Relaxed structures: Pm-3m TmTl(110) on Im-3m Li(110)

4 cells of TmTl(110) on 9 of Li(110), with [1-1-2] along [1-15]; the film is strained by −0.6% and −0.6% in the plane and +0.8% along its normal. The learned potential PET-MAD placed the film on the substrate, for up to three pairs of terminations. DFT then relaxed up to 6 Å on each side of the interface, with the rest of the substrate held and the rest of the film rigid, and the same atoms of each slab alone.

The interface (45 Li, 20 Tl and 20 Tm atoms), relaxed in r2SCAN+rVV10:
85
Lattice="-3.0085 -8.5092 0 9.0254 0 0 0 0 38.4" pbc="T T F"
Li -0.009 -8.492 7.634
Li 3 -8.492 7.634
Li 6.008 -8.492 7.634
Li -1.012 -5.656 7.634
Li 1.997 -5.656 7.634
Li 5.005 -5.656 7.634
Li 0.994 -2.82 7.634
Li 4.003 -2.82 7.634
Li 7.011 -2.82 7.634
Li -2.001 -7.088 9.995
Li 1.008 -7.088 9.995
Li 4.016 -7.088 9.995
Li 0.005 -4.252 9.995
Li 3.013 -4.252 9.995
Li 6.022 -4.252 9.995
Li 2.011 -1.415 9.995
Li 5.019 -1.415 9.995
Li 8.027 -1.415 9.995
Li -1.003 -5.673 12.411
Li 2.006 -5.673 12.411
Li 5.014 -5.673 12.411
Li 1.003 -2.836 12.411
Li 4.011 -2.836 12.411
Li 7.02 -2.836 12.411
Li 0 0 12.411
Li 3.009 0 12.411
Li 6.017 0 12.411
Li 1.238 -7.198 14.846
Li 4.263 -7.113 14.763
Li 5.06 -1.546 14.827
Li 2.071 -1.435 14.836
Li 8.127 -1.306 14.848
Li -1.699 -6.976 14.85
Li 2.666 -4.423 14.87
Li 5.722 -4.304 14.85
Li -0.27 -4.206 14.877
Li -2.616 -8.157 17.227
Li 3.72 -3.187 17.196
Li 7.033 -2.57 17.191
Li 6.095 -0.154 17.153
Li 0.622 -5.76 17.337
Li 3.761 -6.018 17.394
Li 0.838 -2.688 17.419
Li 3.284 -0.264 17.43
Li 6.637 -5.264 17.492
Tl 2.095 -7.839 19.617
Tl -0.881 -3.74 19.577
Tl 2.116 -1.532 19.649
Tl 5.124 -5.823 19.779
Tm 2.13 -4.686 19.938
Tm 5.15 -2.57 19.869
Tm 8.086 -0.539 19.864
Tm -0.914 -6.893 19.973
Tm 6.638 -4.727 22.45
Tm 0.601 -2.614 22.423
Tm 3.621 -0.492 22.432
Tm 3.605 -6.882 22.451
Tl 6.626 -1.554 22.545
Tl -2.42 -7.955 22.572
Tl 0.614 -5.801 22.573
Tl 3.631 -3.659 22.566
Tl 2.117 -7.938 25.169
Tm -0.892 -6.875 25.169
Tl 5.125 -5.811 25.169
Tm 2.117 -4.747 25.169
Tl -0.892 -3.683 25.169
Tm 5.125 -2.62 25.169
Tl 2.117 -1.556 25.169
Tm 8.134 -0.492 25.169
Tl -2.397 -7.94 27.877
Tm 3.62 -6.878 27.865
Tl 0.611 -5.812 27.877
Tm 6.629 -4.75 27.865
Tl 3.62 -3.685 27.877
Tm 0.612 -2.623 27.865
Tl 6.628 -1.558 27.877
Tm 3.62 -0.496 27.865
Tm -0.892 -6.889 30.601
Tm 2.116 -4.761 30.601
Tm 5.125 -2.634 30.601
Tm 8.133 -0.507 30.601
Tl 2.118 -7.956 30.701
Tl 5.127 -5.829 30.701
Tl -0.89 -3.701 30.701
Tl 2.118 -1.574 30.701

The strained slab of Pm-3m TmTl(110) alone (20 Tl and 20 Tm atoms), relaxed in r2SCAN+rVV10:
40
Lattice="-3.0085 -8.5092 0 9.0254 0 0 0 0 25.6" pbc="T T F"
Tl 2.143 -7.977 7.316
Tl 5.151 -5.85 7.316
Tl -0.866 -3.723 7.316
Tl 2.143 -1.595 7.316
Tm -0.866 -6.913 7.497
Tm 2.142 -4.786 7.497
Tm 5.151 -2.658 7.497
Tm 8.159 -0.531 7.497
Tl -2.372 -7.973 10.144
Tm 3.645 -6.91 10.139
Tl 0.637 -5.846 10.144
Tm 6.654 -4.782 10.139
Tl 3.645 -3.719 10.144
Tm 0.637 -2.655 10.139
Tl 6.654 -1.591 10.144
Tm 3.645 -0.528 10.139
Tl 2.14 -7.97 12.788
Tm -0.869 -6.906 12.788
Tl 5.148 -5.843 12.788
Tm 2.14 -4.779 12.788
Tl -0.869 -3.715 12.788
Tm 5.148 -2.652 12.788
Tl 2.14 -1.588 12.788
Tm 8.157 -0.524 12.788
Tl -2.374 -7.972 15.496
Tm 3.643 -6.91 15.484
Tl 0.635 -5.844 15.496
Tm 6.652 -4.782 15.484
Tl 3.643 -3.717 15.496
Tm 0.635 -2.655 15.484
Tl 6.652 -1.59 15.496
Tm 3.643 -0.528 15.484
Tm -0.869 -6.921 18.22
Tm 2.14 -4.793 18.22
Tm 5.148 -2.666 18.22
Tm 8.157 -0.539 18.22
Tl 2.142 -7.988 18.32
Tl 5.15 -5.861 18.32
Tl -0.867 -3.733 18.32
Tl 2.142 -1.606 18.32
